Relaxed structures: amorphous W61Pt20Ir19

A learned potential made each cell by melting and quenching, and DFT then relaxed it at 0 K.

A cell of the glass, with its volume free (Ir18Pt20W60), relaxed in r2SCAN:
98
Lattice="11.6048 0 0 0 11.6048 0 0 0 11.6048" pbc="T T T"
W 8.255 6.482 0.031
Ir 4.567 3.829 0.096
W 11.41 6.252 0.208
W 2.488 5.177 0.31
W 2.009 2.414 0.375
W 8.957 9.08 0.365
Pt 5.33 11.248 0.51
W 0.071 9.129 0.839
W 8.249 2.025 1.048
W 6.802 4.335 1.012
W 9.862 11.466 1.053
Ir 4.766 8.552 1.232
Pt 9.605 4.448 1.285
Ir 11.15 2.115 1.443
Pt 2.526 9.897 1.443
Pt 10.061 7.354 2.015
Ir 3.186 0.867 2.123
W 5.593 1.971 2.052
W 4.663 6.057 2.118
W 7.142 8.542 2.159
W 0.583 4.417 2.346
Ir 7.549 11.165 2.269
W 1.893 6.582 2.401
W 0.477 11.283 2.48
W 3.167 3.711 2.555
W 7.741 6.021 2.756
W 4.873 10.691 3.02
Pt 9.832 9.817 3.241
W 8.25 3.301 3.331
Pt 0.86 8.796 3.49
W 9.641 0.898 3.639
W 1.284 1.755 3.729
Ir 3.569 8.247 3.66
Ir 5.832 4.165 3.787
Ir 10.13 5.689 3.953
W 6.707 1.17 4.206
Pt 10.727 3.179 4.18
W 2.516 10.82 4.223
W 5.865 7.089 4.448
W 4.039 2.268 4.569
W 3.621 5.44 4.596
Ir 8.387 7.846 4.582
Pt 6.716 9.9 4.708
W 1.121 6.395 4.948
Ir 1.599 3.832 5.216
W 7.892 5.176 5.308
W 10.768 8.113 5.295
W 0.087 10.979 5.334
Ir 4.67 11.547 5.612
W 9.115 10.875 5.677
W 4.506 8.819 5.972
W 8.742 2.232 6.056
W 11.474 1.774 6.258
W 10.678 4.732 6.332
Pt 1.717 8.986 6.254
W 2.396 1.119 6.413
Pt 6.201 3.031 6.436
W 5.601 5.786 6.738
W 6.879 0.278 6.783
Ir 3.111 6.755 6.85
Ir 3.651 3.909 6.903
W 7.242 8.493 6.959
Pt 9.211 6.798 7.197
W 0.34 6.863 7.45
W 10.523 9.322 7.59
W 8.17 4.351 7.728
W 1.141 4.007 7.764
Pt 3.611 10.531 7.833
W 10.111 0.461 7.98
W 4.455 1.62 7.982
W 1 10.939 8.153
Ir 10.296 3.083 8.414
Ir 8.122 10.418 8.406
W 5.169 8.277 8.596
W 7.692 1.774 8.806
Pt 2.306 8.418 8.861
W 5.753 3.98 9.053
W 7.065 6.349 9.08
W 0.909 1.647 9.238
W 3.938 5.866 9.173
Pt 5.744 11.261 9.275
Pt 8.938 8.182 9.54
Pt 2.999 3.287 9.571
W 10.017 5.671 9.567
Pt 1.353 5.809 9.618
W 11.558 8.089 9.943
Ir 10.511 10.468 10.156
Pt 3.327 0.603 10.303
Ir 8.354 3.785 10.462
Pt 10.04 1.55 10.583
W 3.785 9.655 10.626
W 6.024 1.873 10.83
W 6.492 8.929 10.761
W 0.036 3.748 10.868
Pt 7.856 11.424 10.951
W 5.507 6.464 11.187
W 0.875 0.077 11.496
Ir 2.172 7.761 11.461

A cell of the glass, with its volume free (Ir20Pt20W62), relaxed in r2SCAN:
102
Lattice="11.7526 0 0 0 11.7526 0 0 0 11.7526" pbc="T T T"
W 2.84 2.707 0.266
W 9.697 4.559 0.315
W 9.984 9.893 0.309
Ir 7.25 3.634 0.526
Pt 10.897 0.685 0.739
Ir 3.439 6.965 0.713
W 1.104 7.854 0.739
Pt 8.042 0.278 0.862
W 5.449 1.67 1.011
Pt 6.32 6.446 0.967
Ir 0.947 10.439 1.14
W 4.695 4.477 1.203
W 5.201 8.832 1.324
W 0.034 3.227 1.481
W 9.039 7.228 1.528
W 3.575 11.598 1.496
Pt 2.266 4.793 1.939
W 11.396 5.862 1.915
Ir 1.485 1.212 2.149
W 7.848 9.48 2.059
Ir 9.211 2.364 2.269
Ir 5.99 11.233 2.334
Ir 8.458 5.022 2.655
W 11.099 8.724 2.668
W 3.827 2.54 2.834
W 2.638 9.153 2.823
Pt 9.729 11.177 2.833
W 4.303 6.686 3.121
W 6.85 1.957 3.338
W 1.548 6.863 3.487
W 6.942 7.156 3.456
Pt 5.983 4.483 3.558
Ir 0.698 10.909 3.723
W 11.236 1.569 3.93
Pt 0.609 4.224 3.94
Ir 5.207 9.204 3.941
W 8.959 8.706 4.346
Pt 4.575 0.441 4.372
W 10.633 6.491 4.366
W 9.705 3.811 4.522
W 7.315 10.858 4.621
Pt 2.087 1.756 4.723
W 3.236 4.73 4.657
W 8.817 1.395 5.135
W 0.577 8.73 5.189
Ir 2.987 10.195 5.228
W 10.379 10.7 5.27
W 8.17 5.846 5.367
W 3.41 7.629 5.387
Pt 5.031 2.928 5.511
Pt 5.422 5.708 5.962
W 6.885 8.103 6.019
W 0.143 2.994 6.244
W 1.055 6.02 6.151
Ir 6.579 0.933 6.309
W 5.348 10.258 6.446
W 1.215 11.588 6.376
Pt 7.735 3.57 6.72
W 9.861 7.909 6.669
Ir 10.412 5.19 6.836
Ir 2.661 3.28 6.861
Ir 10.539 0.666 7.048
W 3.661 0.79 7.137
W 8.477 10.33 7.161
W 2.062 8.67 7.36
W 3.237 5.645 7.617
Pt 4.747 7.764 7.65
Ir 11.384 9.891 7.708
Ir 8.169 6.293 8.043
W 5.466 2.48 8.246
W 8.261 1.278 8.265
Ir 0.903 1.59 8.374
W 10.266 2.905 8.362
W 0.828 4.491 8.519
Pt 0.066 7.247 8.558
Ir 6.114 11.459 8.622
W 7.07 8.559 8.699
Ir 5.745 5.469 8.766
Pt 1.988 10.961 8.864
W 4.227 9.845 8.976
W 9.568 8.742 9.335
W 2.842 2.798 9.421
W 7.769 3.825 9.476
W 10.187 5.293 9.509
W 10.735 0.025 9.634
Pt 2.418 7.759 9.827
Pt 3.215 5.288 10.232
W 8.29 11.022 10.19
W 4.069 0.717 10.259
W 0.261 9.49 10.407
Pt 6.747 1.503 10.513
Pt 5.111 7.878 10.488
W 5.215 3.687 10.559
W 0.059 2.866 10.683
W 7.921 6.094 10.729
W 9.307 2.129 11.008
W 1.472 0.545 11.145
Pt 10.627 7.222 11.219
W 0.81 5.279 11.277
W 5.734 10.673 11.313
Ir 7.556 8.627 11.36
W 3.105 9.759 11.458

A cell of the glass, with its volume free (Ir18Pt20W60), relaxed in r2SCAN:
98
Lattice="11.6103 0 0 0 11.6103 0 0 0 11.6103" pbc="T T T"
Pt 2.027 4.211 0.043
W 6.101 6.504 0.004
Pt 7.529 10.594 0.148
Pt 9.97 1.174 0.203
W 3.524 7.855 0.217
Ir 5.853 2.189 0.502
Pt 8.969 5.8 0.574
W 4.502 4.513 0.902
W 0.773 0.063 0.976
Ir 3.199 10.489 1.144
W 3.043 1.766 1.248
Ir 10.041 10.278 1.291
Ir 0.279 2.695 1.371
W 11.516 5.828 1.442
W 7.04 4.282 1.604
Ir 5.597 8.88 1.598
W 0.756 8.822 1.724
W 5.549 11.543 1.736
Pt 2.367 6.346 1.921
W 8.018 1.058 2.01
Pt 9.664 3.718 2.175
W 9.869 7.866 2.189
W 7.356 7.158 2.263
Ir 4.978 6.265 2.795
W 7.85 9.94 2.847
W 10.636 0.805 2.88
W 3.375 8.682 2.977
W 5.709 2.566 3.241
Pt 3.28 3.95 3.178
Pt 3.728 0.218 3.518
W 0.825 4.626 3.513
W 1.472 1.739 3.576
W 1.391 10.491 3.607
W 8.168 2.686 4.037
W 10.039 5.758 4.037
Pt 7.219 5.211 4.139
W 0.555 7.514 4.074
W 10.323 9.79 4.17
W 5.583 9.438 4.396
W 6.295 0.34 4.454
W 2.946 6.558 4.501
Ir 8.334 7.777 4.498
Pt 10.849 2.984 4.614
Ir 8.757 0.14 4.823
W 4.835 4.735 5.195
Ir 11.411 0.444 5.363
W 3.535 2.328 5.399
Ir 3.296 8.853 5.666
W 5.971 7.175 5.774
W 2.375 0.059 5.881
Pt 6.167 2.547 6.071
Pt 2.222 4.668 6.115
W 7.633 9.681 6.146
Pt 8.786 4.165 6.163
W 11.277 5.271 6.228
W 0.768 9.638 6.162
W 10.41 7.928 6.255
W 9.748 1.774 6.712
W 1.052 2.451 6.72
Pt 4.973 11.52 6.681
Ir 8.212 6.682 6.921
Pt 1.448 7.153 6.928
Ir 7.624 0.53 7.312
W 3.98 6.409 7.261
W 9.873 10.583 7.344
W 6.43 4.872 7.517
W 5.249 9.085 7.603
W 4.061 3.709 7.824
Pt 2.781 10.175 8.118
Pt 0.56 0.1 8.2
W 3.042 1.29 8.167
Pt 10.639 3.621 8.335
Ir 8.003 3.068 8.533
Ir 5.633 1.679 8.601
Ir 11.032 6.28 8.65
W 9.226 8.266 8.665
W 0.3 8.792 8.756
W 1.665 4.199 8.873
W 6.427 7.114 8.919
Pt 7.412 10.042 8.919
Ir 9.814 1.086 9.134
W 3.317 7.922 9.213
W 8.616 5.602 9.602
W 3.948 5.47 9.914
W 7.449 1.046 10.237
W 6.13 4.08 10.176
W 10.533 10.521 10.324
W 2.243 0.137 10.434
W 0.603 2.138 10.375
W 3.69 2.553 10.406
Ir 1.37 6.537 10.543
Pt 5.42 9.074 10.484
W 4.875 0.032 10.616
W 11.056 4.646 10.754
Ir 1.517 9.322 10.927
W 10.716 7.889 11.144
W 8.529 3.31 11.159
W 8.133 8.196 11.159

A cell of the glass, with its volume free (Ir20Pt20W62), relaxed in r2SCAN:
102
Lattice="11.7394 0 0 0 11.7394 0 0 0 11.7394" pbc="T T T"
W 3.999 7.401 0.037
W 10.953 6.171 0.075
W 5.233 10.126 0.08
Ir 9.844 3.658 0.261
W 5.849 5.308 0.443
W 3.358 4.448 0.742
W 7.257 2.932 0.765
W 8.367 5.866 0.792
W 0.856 3.638 0.872
Ir 5.19 1.29 1.082
W 7.579 11.698 1.072
Ir 0.825 0.554 1.202
W 8.034 9.159 1.354
W 9.832 1.293 1.655
Ir 10.36 10.238 1.679
Ir 6.046 7.732 1.756
W 1.453 6.995 1.871
Pt 3.324 11.268 1.936
Pt 10.167 7.565 2.175
W 2.69 2.186 2.255
W 3.708 8.621 2.284
Pt 5.159 3.494 2.646
Pt 11.168 5.089 2.611
W 1.012 9.48 2.571
Pt 8.878 3.634 2.843
W 4.266 6.073 2.837
Ir 6.98 5.493 2.945
W 5.868 10.532 2.907
Ir 7.078 1.534 3.106
W 0.08 2.33 3.253
W 2.016 4.746 3.308
W 4.583 1.129 3.842
W 7.714 8.001 3.819
W 8.429 10.99 3.754
Pt 11.048 11.416 3.866
Pt 1.803 0.334 4.009
W 9.473 1.678 4.404
W 9.206 5.851 4.446
W 10.047 8.941 4.449
W 3.264 10.003 4.391
W 0.041 6.933 4.546
W 2.717 7.367 4.678
Pt 5.329 8.477 4.828
Ir 2.333 2.663 4.932
W 7.141 3.504 4.985
W 10.99 3.97 5.212
W 4.26 4.442 5.185
W 0.893 9.714 5.273
Pt 6.238 6.075 5.532
Pt 5.201 11.029 5.753
W 7.305 0.801 5.85
W 1.586 5.088 5.905
W 7.515 9.819 5.991
W 0.179 1.169 6.053
Ir 5.003 2.085 6.184
W 9.904 11.047 6.382
Ir 8.513 7.3 6.499
W 2.846 0.395 6.552
Ir 9.347 2.267 6.856
Pt 10.714 8.595 6.988
W 3.48 9.215 7.005
W 8.177 4.718 7.055
Pt 3.882 6.497 7.063
W 1.339 7.644 7.1
W 10.792 5.857 7.178
Pt 2.855 3.41 7.484
Ir 0.019 3.319 7.625
W 5.462 4.286 7.699
Pt 1.064 10.397 7.798
W 6.948 2.237 8.228
W 6.47 6.737 8.152
W 5.787 10.851 8.327
W 8.302 11.733 8.315
W 1.695 5.486 8.504
W 8.087 8.82 8.538
W 1.613 1.28 8.619
Ir 10.759 0.928 8.651
Pt 4.32 1.516 8.667
W 9.373 3.474 9.148
W 10.535 9.882 9.207
Pt 9.112 6.238 9.347
Ir 11.501 7.388 9.405
Ir 5.013 8.594 9.37
W 3.331 10.869 9.373
W 2.445 8.135 9.515
Pt 4.169 5.716 9.726
Ir 7.007 4.736 9.819
Pt 11.548 4.477 10.032
Ir 2.218 3.343 10.244
W 6.05 0.666 10.405
Ir 0.812 11.195 10.369
Ir 8.549 1.566 10.645
W 7.735 10.307 10.606
Pt 5.021 3.148 10.762
W 11.582 1.931 10.901
W 6.849 7.463 10.858
Ir 9.437 8.255 11.045
Pt 1.769 6.053 11.123
W 10.081 11.371 11.233
W 3.008 1.067 11.318
W 0.204 8.755 11.694
W 2.55 9.743 11.737

A cell of the glass, with its volume free (Ir18Pt20W60), relaxed in r2SCAN:
98
Lattice="11.6185 0 0 0 11.6185 0 0 0 11.6185" pbc="T T T"
W 2.084 4.094 0.038
W 4.119 0.151 0.07
W 2.749 9.306 0.333
W 0.042 7.804 0.431
W 1.59 0.572 0.61
W 5.985 2.578 0.556
Ir 11.567 2.642 0.726
W 8.861 3.714 0.652
Ir 7.278 8.918 0.688
W 7.005 5.6 0.926
Ir 9.273 6.971 1.012
W 11.342 5.233 1.115
Ir 4.416 4.802 1.309
W 3.461 2.272 1.63
W 2.237 6.848 1.573
W 8.045 0.798 1.678
W 5.208 7.448 1.655
Pt 9.765 9.504 1.776
Pt 10.903 0.272 1.852
W 5.372 10.108 1.912
W 0.835 9.656 2.261
W 2.007 4.427 2.686
W 2.902 11.309 2.696
W 9.824 2.557 2.815
W 7.031 3.343 2.798
W 5.426 1.017 2.963
Ir 9.089 5.233 2.962
W 8.084 7.959 3.143
Pt 3.322 8.774 3.108
Pt 0.978 1.952 3.186
W 11.16 6.976 3.187
Pt 6.603 5.861 3.547
Pt 3.978 6.062 3.735
Pt 7.081 10.522 3.828
W 9.495 11.34 3.924
Pt 4.106 3.234 4.05
W 11.356 4.365 4.059
Ir 5.643 8.304 4.28
Ir 7.701 1.438 4.554
Ir 1.198 8.465 4.579
W 0.544 11.218 4.612
Pt 10.202 9.038 4.772
Ir 4.597 10.726 4.782
W 2.758 0.946 5.012
W 1.746 5.812 5.017
W 10.689 1.779 5.294
W 8.969 3.79 5.287
Pt 6.302 3.937 5.344
W 8.72 6.482 5.446
Pt 1.709 3.216 5.851
W 3.421 7.842 5.887
W 7.698 8.786 5.919
W 5.096 1.676 6.104
W 5.94 6.421 6.076
Pt 11.241 6.853 6.072
Ir 3.777 5.09 6.492
W 6.692 11.304 6.538
W 9.539 11.166 6.572
W 11.078 4.309 6.902
W 0.611 9.45 6.885
Pt 3.054 10.511 6.922
W 0.722 0.462 7.14
W 7.562 2.241 7.089
Ir 5.393 9.055 7.269
W 9.781 8.519 7.522
W 1.791 6.335 7.702
Pt 3.099 1.561 7.779
W 8.585 4.673 7.766
Pt 5.844 4.027 7.968
W 10.042 2.123 8.089
Ir 7.399 7.007 8.067
W 1.231 3.47 8.539
W 4.788 6.693 8.513
W 4.948 11.237 8.649
Ir 10.763 6.274 8.658
W 2.914 8.412 8.788
W 7.901 0.446 8.867
W 10.52 10.863 8.904
W 7.578 9.471 8.991
Pt 3.4 4.609 9.219
Ir 0.38 8.588 9.338
Pt 5.617 1.872 9.647
Ir 2.326 10.885 9.72
Pt 7.977 3.039 9.831
W 0.443 1.311 9.852
W 10.778 4.01 10.117
Pt 8.611 5.692 10.282
W 1.226 6.177 10.345
W 9.54 8.168 10.334
Pt 2.983 2.104 10.373
W 4.945 9.31 10.416
Ir 5.754 4.612 10.521
Ir 6.442 7.236 10.521
W 9.691 1.388 11.016
W 3.768 6.612 11.009
Ir 8.949 10.581 11.093
W 11.589 10.376 11.271
W 6.581 11.422 11.354

A cell of the glass, with its volume free (Ir20Pt20W62), relaxed in r2SCAN:
102
Lattice="11.7417 0 0 0 11.7417 0 0 0 11.7417" pbc="T T T"
W 4.477 6.414 0.013
W 6.891 7.842 0.061
Pt 8.696 9.89 0.101
W 11.007 4.988 0.16
W 5.972 10.984 0.268
W 3.238 10.875 0.616
W 0.991 0.523 0.651
W 10.982 2.404 1.035
W 8.602 3.404 0.973
W 4.538 3.562 1.118
Pt 1.605 4.175 1.272
W 6.657 5.11 1.398
Ir 2.945 8.211 1.37
Ir 0.549 9.627 1.382
Ir 7.698 0.651 1.801
W 9.43 6.065 1.845
Ir 10.325 11.503 1.836
W 4.789 0.772 2.082
W 0.531 7.019 2.051
Pt 5.387 7.55 2.235
W 9.814 8.695 2.177
W 2.353 2.026 2.288
Pt 7.082 9.718 2.344
Pt 3.465 5.604 2.525
W 6.74 2.793 2.921
W 11.262 4.438 2.94
W 2.112 11.176 3.084
W 4.442 9.977 3.158
W 9.474 1.976 3.251
Pt 7.715 7.12 3.312
W 0.228 1.225 3.619
Ir 1.71 8.766 3.734
Pt 4.323 2.951 3.94
W 8.591 4.491 4.005
W 5.821 5.375 3.963
W 11.143 9.991 3.974
W 8.708 11.191 4.073
Pt 6.211 0.497 4.345
Ir 1.401 6.152 4.349
Ir 10.444 6.755 4.287
W 3.916 7.555 4.397
W 1.702 3.511 4.453
W 3.525 0.564 4.894
W 8.828 8.706 4.998
Pt 6.234 9.354 5.088
Pt 10.792 3.238 5.29
W 3.643 5.091 5.552
W 10.422 0.62 5.744
W 8.115 2.03 5.716
Ir 3.548 9.752 5.722
Ir 7.871 6.253 5.832
W 1.105 10.83 5.815
W 6.199 3.865 5.985
W 0.518 8.215 6.037
Pt 1.193 1.701 6.251
W 0.205 5.388 6.523
W 5.494 7.012 6.497
Ir 3.68 2.777 6.612
W 7.734 11.188 6.639
Ir 10.206 9.959 6.688
Ir 2.645 7.153 6.78
W 5.529 0.802 6.957
W 9.193 4.251 7.038
W 10.008 7.147 7.149
Ir 3.036 0.112 7.509
W 7.66 8.639 7.462
W 5.082 9.615 7.817
W 11.43 3.118 8.001
W 2.264 4.708 8.011
Ir 9.289 1.428 8.092
Ir 4.988 4.949 8.123
Pt 11.676 11.732 8.106
W 2.348 9.396 8.32
W 7.074 3.051 8.375
W 7.659 5.774 8.434
W 2.021 2.134 8.829
Pt 0.768 6.932 8.765
W 11.248 9.126 8.865
W 4.634 2.395 9.066
W 9.16 10.715 9.064
W 6.996 0.507 9.2
W 10.439 5.482 9.264
Pt 3.314 6.889 9.366
Ir 5.931 7.266 9.367
W 8.909 8.011 9.703
W 4.534 11.515 9.789
Ir 6.779 9.712 9.888
W 9.096 3.315 10.042
Pt 1.833 11.504 10.009
Pt 11.319 1.612 10.276
Pt 0.891 3.999 10.251
Ir 3.527 4.368 10.494
W 6.235 4.502 10.574
W 1.598 8.806 10.804
Pt 4.309 8.961 10.833
W 11.076 10.729 11.044
Ir 8.915 0.866 11.193
Pt 8.508 5.811 11.152
Pt 3.343 1.719 11.371
W 6.282 1.969 11.445
Ir 1.573 6.348 11.423
W 10.76 7.672 11.526
